Relaxed structures from a DFT study of the Si-terminated fluorite CoSi2(111) / 3.3 O atoms per nm² / Si-terminated fluorite CoSi2(111) junction

They can include metastable forms and reference structures, such as a clean host or a free molecule. Learned potentials proposed many of the starting structures, and made any amorphous part.

The stack (Co40O2Si80), relaxed in r2SCAN under constraints:
122
Lattice="6.5102 0 0 -3.2551 9.3966 0 0 0 38" pbc="T T F"
Si 2.17 0 6.5
Si 5.425 1.879 6.5
Si 2.17 3.759 6.5
Si -1.085 5.638 6.5
Si 2.17 7.517 6.5
Co 0 0 7.267
Co 3.255 1.879 7.267
Co 0 3.759 7.267
Co 3.255 5.638 7.267
Co 0 7.517 7.267
Si 4.34 0 8.034
Si 1.085 1.879 8.034
Si 4.34 3.759 8.034
Si 1.085 5.638 8.034
Si -2.17 7.517 8.034
Si 0 0 9.569
Si 3.255 1.879 9.569
Si 0 3.759 9.569
Si 3.255 5.638 9.569
Si 0 7.517 9.569
Co 4.34 0 10.336
Co 1.085 1.879 10.336
Co 4.34 3.759 10.336
Co 1.085 5.638 10.336
Co -2.17 7.517 10.336
Si 2.17 0 11.103
Si 5.425 1.879 11.103
Si 2.17 3.759 11.103
Si -1.085 5.638 11.103
Si 2.17 7.517 11.103
Si 4.34 0.011 12.643
Si 1.077 1.884 12.643
Si 4.337 3.757 12.639
Si 1.095 5.638 12.643
Si -2.16 7.521 12.637
Co 2.164 0.012 13.403
Co 5.421 1.887 13.42
Co 2.162 3.752 13.418
Co -1.065 5.632 13.397
Co 2.176 7.528 13.399
Si 3.265 5.641 14.107
Si 0.001 7.533 14.149
Si -0.001 0.012 14.174
Si 3.253 1.874 14.187
Si -0.005 3.752 14.202
Si 2.151 0.013 15.701
Si 5.411 1.892 15.717
Si 2.171 3.724 15.703
Si -1.083 5.641 15.677
Si 2.191 7.536 15.678
Co 3.309 5.615 16.394
Co 6.488 0.011 16.496
Co 3.231 1.878 16.521
Co -0.017 7.535 16.467
Co -0.017 3.762 16.571
Si 1.105 5.638 16.93
Si 4.338 0.04 17.244
Si -2.189 7.544 17.248
Si 1.074 1.852 17.282
Si 4.282 3.751 17.273
O 1.518 6.042 18.584
Si 0.378 7.482 18.645
Si 3.241 5.718 18.714
Si 3.207 1.83 18.83
Si -0.173 3.572 18.818
Si 3.248 9.385 18.807
Co 1.016 1.879 19.624
Co 4.164 3.801 19.647
O -0.629 6.579 19.58
Co 1.048 9.336 19.619
Co -2.306 7.54 19.682
Si 2.13 0.021 20.402
Si 5.343 1.829 20.409
Si 2.059 3.651 20.467
Si -0.85 5.226 20.498
Si 2.264 7.769 20.551
Co 3.192 5.614 21.178
Si 1.084 1.824 21.977
Si 4.333 3.596 22.021
Si -2.139 7.562 22.031
Si 1.061 9.375 22.004
Si 1.028 5.555 22.108
Co 5.444 1.804 22.748
Co 2.189 3.751 22.728
Co -1.148 5.572 22.664
Co 2.164 7.414 22.727
Co -1.067 9.38 22.761
Si 3.252 1.849 23.543
Si -0.015 7.472 23.538
Si 3.247 9.326 23.537
Si -0.005 3.694 23.55
Si 3.268 5.585 23.613
Si 5.423 1.828 25.066
Si 2.168 3.707 25.066
Si -1.087 5.587 25.066
Si 2.168 7.466 25.066
Si -1.087 9.345 25.066
Co 3.253 1.828 25.834
Co -0.002 3.707 25.834
Co 3.253 5.587 25.834
Co -0.002 7.466 25.834
Co 3.253 9.345 25.834
Si 1.083 1.828 26.601
Si 4.338 3.707 26.601
Si 1.083 5.587 26.601
Si -2.172 7.466 26.601
Si 1.083 9.345 26.601
Si 3.253 1.828 28.135
Si -0.002 3.707 28.135
Si 3.253 5.587 28.135
Si -0.002 7.466 28.135
Si 3.253 9.345 28.135
Co 1.083 1.828 28.902
Co 4.338 3.707 28.902
Co 1.083 5.587 28.902
Co -2.172 7.466 28.902
Co 1.083 9.345 28.902
Si 5.423 1.828 29.67
Si 2.168 3.707 29.67
Si -1.087 5.587 29.67
Si 2.168 7.466 29.67
Si -1.087 9.345 29.67

The stack (Co40O2Si80), relaxed in r2SCAN under constraints:
122
Lattice="6.5102 0 0 -3.2551 9.3966 0 0 0 38" pbc="T T F"
Si 2.17 0 6.5
Si 5.425 1.879 6.5
Si 2.17 3.759 6.5
Si -1.085 5.638 6.5
Si 2.17 7.517 6.5
Co 0 0 7.267
Co 3.255 1.879 7.267
Co 0 3.759 7.267
Co 3.255 5.638 7.267
Co 0 7.517 7.267
Si 4.34 0 8.034
Si 1.085 1.879 8.034
Si 4.34 3.759 8.034
Si 1.085 5.638 8.034
Si -2.17 7.517 8.034
Si 0 0 9.569
Si 3.255 1.879 9.569
Si 0 3.759 9.569
Si 3.255 5.638 9.569
Si 0 7.517 9.569
Co 4.34 0 10.336
Co 1.085 1.879 10.336
Co 4.34 3.759 10.336
Co 1.085 5.638 10.336
Co -2.17 7.517 10.336
Si 2.17 0 11.103
Si 5.425 1.879 11.103
Si 2.17 3.759 11.103
Si -1.085 5.638 11.103
Si 2.17 7.517 11.103
Si 4.334 0.005 12.643
Si 1.083 1.878 12.644
Si 4.348 3.764 12.637
Si 1.095 5.646 12.642
Si -2.171 7.528 12.639
Co 2.166 0.005 13.416
Co 5.421 1.878 13.403
Co 2.171 3.755 13.402
Co -1.066 5.651 13.4
Co 2.163 7.532 13.416
Si 3.262 5.644 14.1
Si -0.003 0.01 14.186
Si 3.254 1.879 14.177
Si 0.001 3.754 14.157
Si -0.002 7.534 14.195
Si 2.163 0.007 15.709
Si 5.412 1.876 15.694
Si 2.176 3.762 15.689
Si -1.059 5.651 15.681
Si 2.161 7.54 15.709
Co 3.326 5.657 16.371
Co 6.494 0.007 16.513
Co 3.248 1.89 16.5
Co -0.009 3.752 16.483
Co -0.025 7.536 16.558
Si 1.102 5.645 17.029
Si 1.113 1.847 17.231
Si 4.295 3.764 17.227
Si 4.343 0.045 17.274
Si -2.221 7.537 17.268
Si -0.083 3.518 18.646
O 1.61 5.64 18.633
Si 3.284 5.681 18.711
Si 6.487 0.06 18.824
Si 3.237 1.923 18.813
Si -0.159 7.773 18.796
Co 4.303 0.033 19.623
Co 1.051 1.959 19.619
Co 4.238 3.812 19.648
O -0.55 4.796 19.564
Co -2.262 7.54 19.67
Si 2.124 0.105 20.424
Si 5.389 1.895 20.42
Si 2.235 3.613 20.472
Si -0.82 6.092 20.526
Si 2.14 7.708 20.488
Co 3.246 5.715 21.182
Si 4.363 0.101 21.991
Si 1.092 1.963 21.993
Si 4.387 3.768 22.014
Si -2.133 7.74 22.035
Si 1.059 5.786 22.099
Co 5.465 1.955 22.75
Co 2.183 3.919 22.692
Co -1.121 5.753 22.683
Co 2.229 7.583 22.735
Co 2.221 0.141 22.757
Si 0.029 0.1 23.542
Si 3.272 2.022 23.531
Si 0.015 3.859 23.533
Si 3.292 5.738 23.611
Si 0.029 7.639 23.551
Si 2.197 0.116 25.064
Si 5.452 1.996 25.064
Si 2.197 3.875 25.064
Si -1.058 5.754 25.064
Si 2.197 7.634 25.064
Co 0.027 0.116 25.831
Co 3.282 1.996 25.831
Co 0.027 3.875 25.831
Co 3.282 5.754 25.831
Co 0.027 7.634 25.831
Si 4.367 0.116 26.598
Si 1.112 1.996 26.598
Si 4.367 3.875 26.598
Si 1.112 5.754 26.598
Si -2.143 7.634 26.598
Si 0.027 0.116 28.133
Si 3.282 1.996 28.133
Si 0.027 3.875 28.133
Si 3.282 5.754 28.133
Si 0.027 7.634 28.133
Co 4.367 0.116 28.9
Co 1.112 1.996 28.9
Co 4.367 3.875 28.9
Co 1.112 5.754 28.9
Co -2.143 7.634 28.9
Si 2.197 0.116 29.667
Si 5.452 1.996 29.667
Si 2.197 3.875 29.667
Si -1.058 5.754 29.667
Si 2.197 7.634 29.667

The stack (Co40O2Si80), relaxed in r2SCAN under constraints:
122
Lattice="6.5102 0 0 -3.2551 9.3966 0 0 0 38" pbc="T T F"
Si 2.17 0 6.5
Si 5.425 1.879 6.5
Si 2.17 3.759 6.5
Si -1.085 5.638 6.5
Si 2.17 7.517 6.5
Co 0 0 7.267
Co 3.255 1.879 7.267
Co 0 3.759 7.267
Co 3.255 5.638 7.267
Co 0 7.517 7.267
Si 4.34 0 8.034
Si 1.085 1.879 8.034
Si 4.34 3.759 8.034
Si 1.085 5.638 8.034
Si -2.17 7.517 8.034
Si 0 0 9.569
Si 3.255 1.879 9.569
Si 0 3.759 9.569
Si 3.255 5.638 9.569
Si 0 7.517 9.569
Co 4.34 0 10.336
Co 1.085 1.879 10.336
Co 4.34 3.759 10.336
Co 1.085 5.638 10.336
Co -2.17 7.517 10.336
Si 2.17 0 11.103
Si 5.425 1.879 11.103
Si 2.17 3.759 11.103
Si -1.085 5.638 11.103
Si 2.17 7.517 11.103
Si 4.335 0.005 12.641
Si 1.088 1.878 12.639
Si 4.351 3.762 12.636
Si 1.096 5.651 12.644
Si -2.171 7.533 12.643
Co 2.173 0.009 13.425
Co 5.423 1.871 13.401
Co 2.177 3.758 13.394
Co -1.07 5.654 13.397
Co 2.164 7.537 13.419
Si 0.001 3.753 14.131
Si 3.263 5.646 14.117
Si 0.006 0.011 14.193
Si 3.259 1.883 14.184
Si -0.006 7.533 14.197
Si 2.174 0.022 15.727
Si 5.412 1.858 15.692
Si 2.177 3.746 15.67
Si -1.09 5.642 15.68
Si 2.17 7.565 15.706
Co -0.034 3.725 16.429
Co 3.286 5.664 16.408
Co 0.004 0.017 16.534
Co 3.257 1.915 16.519
Co -0.011 7.526 16.554
Si 1.091 5.613 16.943
Si 4.356 0.044 17.285
Si 1.098 1.891 17.281
Si 4.359 3.796 17.259
Si -2.236 7.509 17.266
O 1.445 5.043 18.546
Si 0.119 3.726 18.739
Si 3.198 5.529 18.707
Si 6.48 0.064 18.836
Si 3.324 1.973 18.8
Si -0.247 7.829 18.75
Co 4.308 0.11 19.617
Co 1.144 1.939 19.642
Co -2.428 7.426 19.626
Co 4.506 3.919 19.659
O 0.455 6.734 19.896
Si 2.105 0.005 20.425
Si 5.482 1.896 20.424
Si -0.951 5.773 20.435
Si 2.386 3.514 20.538
Si 1.977 7.554 20.47
Co 3.201 5.559 21.2
Si 1.157 1.813 22.008
Si 4.488 3.623 22.026
Si -2.106 7.556 21.972
Si 1.146 9.362 21.966
Si 1.116 5.522 22.252
Co -1.049 5.593 22.652
Co 2.234 7.395 22.714
Co -1.001 9.342 22.737
Co 5.529 1.786 22.759
Co 2.304 3.708 22.754
Si 3.34 1.803 23.548
Si -3.191 9.3 23.535
Si 0.076 3.667 23.562
Si 3.372 5.583 23.623
Si 0.06 7.479 23.55
Si 5.501 1.805 25.072
Si 2.246 3.684 25.072
Si -1.009 5.564 25.072
Si 2.246 7.443 25.072
Si -1.009 9.322 25.072
Co 3.331 1.805 25.839
Co 0.076 3.684 25.839
Co 3.331 5.564 25.839
Co 0.076 7.443 25.839
Co -3.18 9.322 25.839
Si 1.161 1.805 26.606
Si 4.416 3.684 26.606
Si 1.161 5.564 26.606
Si -2.095 7.443 26.606
Si 1.161 9.322 26.606
Si 3.331 1.805 28.14
Si 0.076 3.684 28.14
Si 3.331 5.564 28.14
Si 0.076 7.443 28.14
Si -3.18 9.322 28.14
Co 1.161 1.805 28.908
Co 4.416 3.684 28.908
Co 1.161 5.564 28.908
Co -2.095 7.443 28.908
Co 1.161 9.322 28.908
Si 5.501 1.805 29.675
Si 2.246 3.684 29.675
Si -1.009 5.564 29.675
Si 2.246 7.443 29.675
Si -1.009 9.322 29.675

The stack (Co40O2Si80), relaxed in r2SCAN under constraints:
122
Lattice="6.5102 0 0 -3.2551 9.3966 0 0 0 38" pbc="T T F"
Si 2.17 0 6.5
Si 5.425 1.879 6.5
Si 2.17 3.759 6.5
Si -1.085 5.638 6.5
Si 2.17 7.517 6.5
Co 0 0 7.267
Co 3.255 1.879 7.267
Co 0 3.759 7.267
Co 3.255 5.638 7.267
Co 0 7.517 7.267
Si 4.34 0 8.034
Si 1.085 1.879 8.034
Si 4.34 3.759 8.034
Si 1.085 5.638 8.034
Si -2.17 7.517 8.034
Si 0 0 9.569
Si 3.255 1.879 9.569
Si 0 3.759 9.569
Si 3.255 5.638 9.569
Si 0 7.517 9.569
Co 4.34 0 10.336
Co 1.085 1.879 10.336
Co 4.34 3.759 10.336
Co 1.085 5.638 10.336
Co -2.17 7.517 10.336
Si 2.17 0 11.103
Si 5.425 1.879 11.103
Si 2.17 3.759 11.103
Si -1.085 5.638 11.103
Si 2.17 7.517 11.103
Si 1.035 1.865 12.615
Si 4.342 3.786 12.607
Si 1.099 5.643 12.629
Si -2.153 7.532 12.641
Si 1.116 9.353 12.612
Co -1.075 5.635 13.392
Co 2.201 0.011 13.46
Co 5.394 1.863 13.457
Co 2.15 3.759 13.465
Co 2.185 7.518 13.453
Si 3.237 1.899 13.835
Si -0.05 3.739 14.172
Si 3.286 5.647 14.173
Si 0.034 7.484 14.207
Si -3.231 9.383 14.189
Si -1.093 5.617 15.624
Si 5.428 1.738 15.698
Si 1.973 3.96 15.661
Si 2.28 7.492 15.737
Si -0.889 9.287 15.7
O 3.861 0.789 16.308
Co 0.242 0.046 16.527
Co -0.247 3.681 16.551
Co 3.331 5.601 16.553
Co 0.07 7.342 16.586
O 2.563 2.741 16.743
Si 4.103 3.604 17.326
Si 1.168 5.54 17.314
Si -2.116 7.534 17.29
Si 1.074 1.922 17.386
Si 1.356 9.085 17.39
Co -1.072 5.577 18.1
Si 0.056 3.596 18.897
Si 3.167 5.572 18.886
Si 0.076 7.512 18.91
Si -3.131 9.31 18.891
Si 3.35 1.782 19.239
Co 1.199 1.774 19.648
Co 4.364 3.71 19.573
Co 1.024 5.535 19.608
Co -2.107 7.373 19.607
Co 1.192 9.335 19.63
Si 2.217 7.411 20.425
Si 5.545 1.813 20.459
Si 2.186 3.718 20.454
Si -1.072 5.536 20.532
Si -1.028 9.249 20.459
Si 1.142 1.785 21.991
Si 4.384 3.672 21.967
Si 1.115 5.555 21.966
Si -2.125 7.421 21.968
Si 1.144 9.301 21.976
Co 5.473 1.792 22.721
Co 2.217 3.68 22.72
Co 2.219 7.419 22.71
Co -1.034 9.297 22.724
Co -1.049 5.54 22.757
Si 3.3 1.788 23.498
Si 0.051 3.666 23.503
Si 3.294 5.549 23.509
Si 0.05 7.422 23.502
Si -3.211 9.303 23.499
Si 5.472 1.792 25.035
Si 2.217 3.672 25.035
Si -1.038 5.551 25.035
Si 2.217 7.43 25.035
Si -1.038 9.31 25.035
Co 3.302 1.792 25.803
Co 0.047 3.672 25.803
Co 3.302 5.551 25.803
Co 0.047 7.43 25.803
Co -3.208 9.31 25.803
Si 1.132 1.792 26.57
Si 4.387 3.672 26.57
Si 1.132 5.551 26.57
Si -2.123 7.43 26.57
Si 1.132 9.31 26.57
Si 3.302 1.792 28.104
Si 0.047 3.672 28.104
Si 3.302 5.551 28.104
Si 0.047 7.43 28.104
Si -3.208 9.31 28.104
Co 1.132 1.792 28.871
Co 4.387 3.672 28.871
Co 1.132 5.551 28.871
Co -2.123 7.43 28.871
Co 1.132 9.31 28.871
Si 5.472 1.792 29.639
Si 2.217 3.672 29.639
Si -1.038 5.551 29.639
Si 2.217 7.43 29.639
Si -1.038 9.31 29.639

The stack (Co40O2Si80), relaxed in r2SCAN under constraints:
122
Lattice="6.5102 0 0 -3.2551 9.3966 0 0 0 38" pbc="T T F"
Si 2.17 0 6.5
Si 5.425 1.879 6.5
Si 2.17 3.759 6.5
Si -1.085 5.638 6.5
Si 2.17 7.517 6.5
Co 0 0 7.267
Co 3.255 1.879 7.267
Co 0 3.759 7.267
Co 3.255 5.638 7.267
Co 0 7.517 7.267
Si 4.34 0 8.034
Si 1.085 1.879 8.034
Si 4.34 3.759 8.034
Si 1.085 5.638 8.034
Si -2.17 7.517 8.034
Si 0 0 9.569
Si 3.255 1.879 9.569
Si 0 3.759 9.569
Si 3.255 5.638 9.569
Si 0 7.517 9.569
Co 4.34 0 10.336
Co 1.085 1.879 10.336
Co 4.34 3.759 10.336
Co 1.085 5.638 10.336
Co -2.17 7.517 10.336
Si 2.17 0 11.103
Si 5.425 1.879 11.103
Si 2.17 3.759 11.103
Si -1.085 5.638 11.103
Si 2.17 7.517 11.103
Si 1.083 1.886 12.641
Si 4.315 3.746 12.643
Si 1.05 5.716 12.619
Si -2.165 7.517 12.635
Si 1.109 9.377 12.553
Co 2.099 3.86 13.328
Co -1.124 5.612 13.436
Co 5.401 1.825 13.475
Co 2.168 7.559 13.476
Co -0.989 9.39 13.47
Si 3.205 1.944 14.072
Si -3.151 9.382 14.137
Si -0.027 3.776 14.174
Si 3.241 5.646 14.205
Si -0.025 7.419 14.173
Co 1.122 9.374 14.993
O 2.76 2.489 15.594
Si 5.614 1.906 15.667
Si 2.007 3.97 15.686
Si -1.2 9.212 15.698
Si -1.098 5.677 15.758
Si 2.229 7.44 15.797
Co -0.003 0.035 16.524
Co 0.037 7.587 16.531
Co -0.073 3.754 16.581
Co 3.246 5.601 16.59
Si 1.054 5.668 17.393
Si -2.172 7.506 17.371
Si 0.767 1.889 17.501
Si 4.438 3.993 17.501
Si 1.14 9.336 17.481
O 3.623 1.428 17.616
Si 3.218 5.681 18.94
Si -0.004 7.534 18.912
Si 3.217 9.365 18.947
Si -0.025 3.804 18.973
Si 3.26 1.871 19.188
Co 1.06 1.889 19.67
Co 4.307 3.787 19.713
Co 1.065 5.648 19.686
Co -2.164 7.535 19.67
Co 1.108 9.321 19.84
Si 5.416 1.879 20.517
Si 2.136 3.793 20.502
Si -1.102 5.664 20.502
Si 2.195 7.471 20.519
Si -1.093 9.388 20.501
Si 1.065 1.892 22.024
Si 4.325 3.779 22.04
Si 1.064 5.649 22.024
Si -2.183 7.524 22.017
Si 4.323 0.005 22.102
Co 2.139 0.012 22.791
Co 5.408 1.898 22.799
Co 2.148 3.77 22.789
Co -1.101 5.654 22.794
Co 2.162 7.517 22.801
Si 6.49 0.009 23.566
Si 3.23 1.893 23.558
Si -0.017 3.775 23.561
Si 3.239 5.641 23.562
Si -0.02 7.529 23.566
Si 2.152 0.017 25.1
Si 5.407 1.896 25.1
Si 2.152 3.775 25.1
Si -1.103 5.655 25.1
Si 2.152 7.534 25.1
Co 6.492 0.017 25.867
Co 3.237 1.896 25.867
Co -0.018 3.775 25.867
Co 3.237 5.655 25.867
Co -0.018 7.534 25.867
Si 4.322 0.017 26.634
Si 1.067 1.896 26.634
Si 4.322 3.775 26.634
Si 1.067 5.655 26.634
Si -2.188 7.534 26.634
Si 6.492 0.017 28.169
Si 3.237 1.896 28.169
Si -0.018 3.775 28.169
Si 3.237 5.655 28.169
Si -0.018 7.534 28.169
Co 4.322 0.017 28.936
Co 1.067 1.896 28.936
Co 4.322 3.775 28.936
Co 1.067 5.655 28.936
Co -2.188 7.534 28.936
Si 2.152 0.017 29.703
Si 5.407 1.896 29.703
Si 2.152 3.775 29.703
Si -1.103 5.655 29.703
Si 2.152 7.534 29.703

The stack (Co40O2Si80), relaxed in r2SCAN under constraints:
122
Lattice="6.5102 0 0 -3.2551 9.3966 0 0 0 38" pbc="T T F"
Si 2.17 0 6.5
Si 5.425 1.879 6.5
Si 2.17 3.759 6.5
Si -1.085 5.638 6.5
Si 2.17 7.517 6.5
Co 0 0 7.267
Co 3.255 1.879 7.267
Co 0 3.759 7.267
Co 3.255 5.638 7.267
Co 0 7.517 7.267
Si 4.34 0 8.034
Si 1.085 1.879 8.034
Si 4.34 3.759 8.034
Si 1.085 5.638 8.034
Si -2.17 7.517 8.034
Si 0 0 9.569
Si 3.255 1.879 9.569
Si 0 3.759 9.569
Si 3.255 5.638 9.569
Si 0 7.517 9.569
Co 4.34 0 10.336
Co 1.085 1.879 10.336
Co 4.34 3.759 10.336
Co 1.085 5.638 10.336
Co -2.17 7.517 10.336
Si 2.17 0 11.103
Si 5.425 1.879 11.103
Si 2.17 3.759 11.103
Si -1.085 5.638 11.103
Si 2.17 7.517 11.103
Si 1.065 1.861 12.602
Si 4.34 3.775 12.611
Si 1.092 5.645 12.624
Si -2.174 7.519 12.633
Si 1.13 9.337 12.614
Co 2.142 3.793 13.434
Co -1.096 5.647 13.394
Co -1.07 9.378 13.428
Co 5.429 1.892 13.477
Co 2.172 7.515 13.463
Si 3.301 1.785 13.889
Si -0.034 3.822 14.177
Si 3.263 5.682 14.204
Si 0.012 7.496 14.211
Si -3.243 9.39 14.173
O 2.636 2.696 15.096
Si -1.112 5.631 15.633
Si 5.634 1.94 15.677
Si -1.11 9.224 15.688
Si 2.02 4.045 15.804
Si 2.187 7.525 15.766
Co 0.019 0.09 16.53
O 3.306 0.787 16.465
Co -0.035 3.819 16.622
Co 3.324 5.612 16.605
Co -0.007 7.357 16.577
Si -2.195 7.619 17.308
Si 1.157 9.269 17.347
Si 4.259 3.661 17.401
Si 1.185 5.695 17.415
Si 0.886 1.932 17.474
Co -1.111 5.638 18.124
Si 0.029 0.032 18.907
Si 0.029 7.664 18.902
Si 3.304 2.031 18.989
Si 0.021 3.76 18.992
Si 3.149 5.702 18.96
Co 4.364 0.132 19.611
Co -2.146 7.522 19.611
Co 1.139 1.912 19.66
Co 4.37 3.924 19.722
Co 0.991 5.722 19.667
Si 2.16 7.602 20.439
Si 2.188 0.029 20.452
Si 5.452 1.972 20.479
Si 2.171 3.847 20.479
Si -1.087 5.739 20.594
Si 4.345 0.082 21.969
Si 1.094 1.948 21.999
Si 4.34 3.835 22.033
Si 1.077 5.719 22.008
Si -2.17 7.597 21.984
Co 2.176 0.07 22.738
Co 5.433 1.95 22.749
Co 2.173 7.599 22.728
Co 2.164 3.838 22.754
Co -1.095 5.719 22.806
Si 0.004 0.073 23.525
Si 3.255 1.95 23.526
Si 0 3.832 23.532
Si 3.242 5.721 23.535
Si 0.009 7.602 23.528
Si 2.172 0.082 25.064
Si 5.427 1.961 25.064
Si 2.172 3.84 25.064
Si -1.083 5.72 25.064
Si 2.172 7.599 25.064
Co 0.002 0.082 25.831
Co 3.257 1.961 25.831
Co 0.002 3.84 25.831
Co 3.257 5.72 25.831
Co 0.002 7.599 25.831
Si 4.342 0.082 26.599
Si 1.087 1.961 26.599
Si 4.342 3.84 26.599
Si 1.087 5.72 26.599
Si -2.168 7.599 26.599
Si 0.002 0.082 28.133
Si 3.257 1.961 28.133
Si 0.002 3.84 28.133
Si 3.257 5.72 28.133
Si 0.002 7.599 28.133
Co 4.342 0.082 28.9
Co 1.087 1.961 28.9
Co 4.342 3.84 28.9
Co 1.087 5.72 28.9
Co -2.168 7.599 28.9
Si 2.172 0.082 29.668
Si 5.427 1.961 29.668
Si 2.172 3.84 29.668
Si -1.083 5.72 29.668
Si 2.172 7.599 29.668

The stack (Co40O2Si80), relaxed in r2SCAN under constraints:
122
Lattice="6.5102 0 0 -3.2551 9.3966 0 0 0 38" pbc="T T F"
Si 2.17 0 6.5
Si 5.425 1.879 6.5
Si 2.17 3.759 6.5
Si -1.085 5.638 6.5
Si 2.17 7.517 6.5
Co 0 0 7.267
Co 3.255 1.879 7.267
Co 0 3.759 7.267
Co 3.255 5.638 7.267
Co 0 7.517 7.267
Si 4.34 0 8.034
Si 1.085 1.879 8.034
Si 4.34 3.759 8.034
Si 1.085 5.638 8.034
Si -2.17 7.517 8.034
Si 0 0 9.569
Si 3.255 1.879 9.569
Si 0 3.759 9.569
Si 3.255 5.638 9.569
Si 0 7.517 9.569
Co 4.34 0 10.336
Co 1.085 1.879 10.336
Co 4.34 3.759 10.336
Co 1.085 5.638 10.336
Co -2.17 7.517 10.336
Si 2.17 0 11.103
Si 5.425 1.879 11.103
Si 2.17 3.759 11.103
Si -1.085 5.638 11.103
Si 2.17 7.517 11.103
Si 4.333 0.047 12.605
Si 1.101 1.892 12.552
Si 4.351 3.759 12.642
Si 1.099 5.597 12.617
Si -2.22 7.52 12.59
Co -1.097 5.691 13.435
Co 2.152 0.059 13.516
Co 5.502 1.897 13.478
Co 2.157 3.697 13.513
Co 2.124 7.505 13.48
Si -0.049 7.57 13.895
Si 3.221 9.345 13.997
Si 3.339 1.876 14.164
Si -0.014 3.838 14.163
Si 3.279 5.601 14.168
Co 1.006 1.721 15.078
Si 2.041 7.222 15.645
Si 5.283 2.016 15.73
Si -0.952 5.55 15.69
Si 2.318 3.823 15.794
Si -1.176 9.251 15.847
O 0.514 6.485 16.253
Co 3.186 1.78 16.531
Co 0.081 3.631 16.526
O 1.931 8.597 16.522
Co 3.474 5.741 16.569
Si 4.397 3.774 17.332
Si 1.292 5.397 17.388
Si -2.027 7.62 17.385
Si 4.133 0.028 17.477
Si 1.078 1.854 17.463
Si 0.032 0.141 18.779
Si 3.24 2.022 18.921
Si -0.001 3.803 18.885
Si 3.288 5.787 18.895
Si -0.033 7.638 18.983
Co 4.328 3.903 19.611
Co 1.049 5.726 19.568
Co 4.453 0.13 19.656
Co -2.214 7.717 19.673
Co 1.093 1.948 19.77
Si 2.298 0.118 20.434
Si 5.387 2.09 20.422
Si 2.168 3.893 20.435
Si -1.097 5.747 20.437
Si 2.129 7.527 20.405
Co -0.014 0.125 21.189
Si 4.234 0.118 22.023
Si 1.132 2.092 22.05
Si 4.359 3.873 21.969
Si 1.1 5.753 21.955
Si -2.129 7.545 22.007
Co 2.08 0.113 22.708
Co 5.439 1.937 22.7
Co 2.209 3.917 22.745
Co -1.048 5.727 22.736
Co 2.182 7.687 22.683
Si 3.255 1.995 23.517
Si 0.005 3.854 23.516
Si 3.266 5.788 23.513
Si 0.002 7.637 23.514
Si -0.015 0.112 23.608
Si 2.169 0.12 25.048
Si 5.424 1.999 25.048
Si 2.169 3.878 25.048
Si -1.086 5.758 25.048
Si 2.169 7.637 25.048
Co -0.001 0.12 25.815
Co 3.254 1.999 25.815
Co -0.001 3.878 25.815
Co 3.254 5.758 25.815
Co -0.001 7.637 25.815
Si 4.339 0.12 26.582
Si 1.084 1.999 26.582
Si 4.339 3.878 26.582
Si 1.084 5.758 26.582
Si -2.171 7.637 26.582
Si -0.001 0.12 28.117
Si 3.254 1.999 28.117
Si -0.001 3.878 28.117
Si 3.254 5.758 28.117
Si -0.001 7.637 28.117
Co 4.339 0.12 28.884
Co 1.084 1.999 28.884
Co 4.339 3.878 28.884
Co 1.084 5.758 28.884
Co -2.171 7.637 28.884
Si 2.169 0.12 29.651
Si 5.424 1.999 29.651
Si 2.169 3.878 29.651
Si -1.086 5.758 29.651
Si 2.169 7.637 29.651
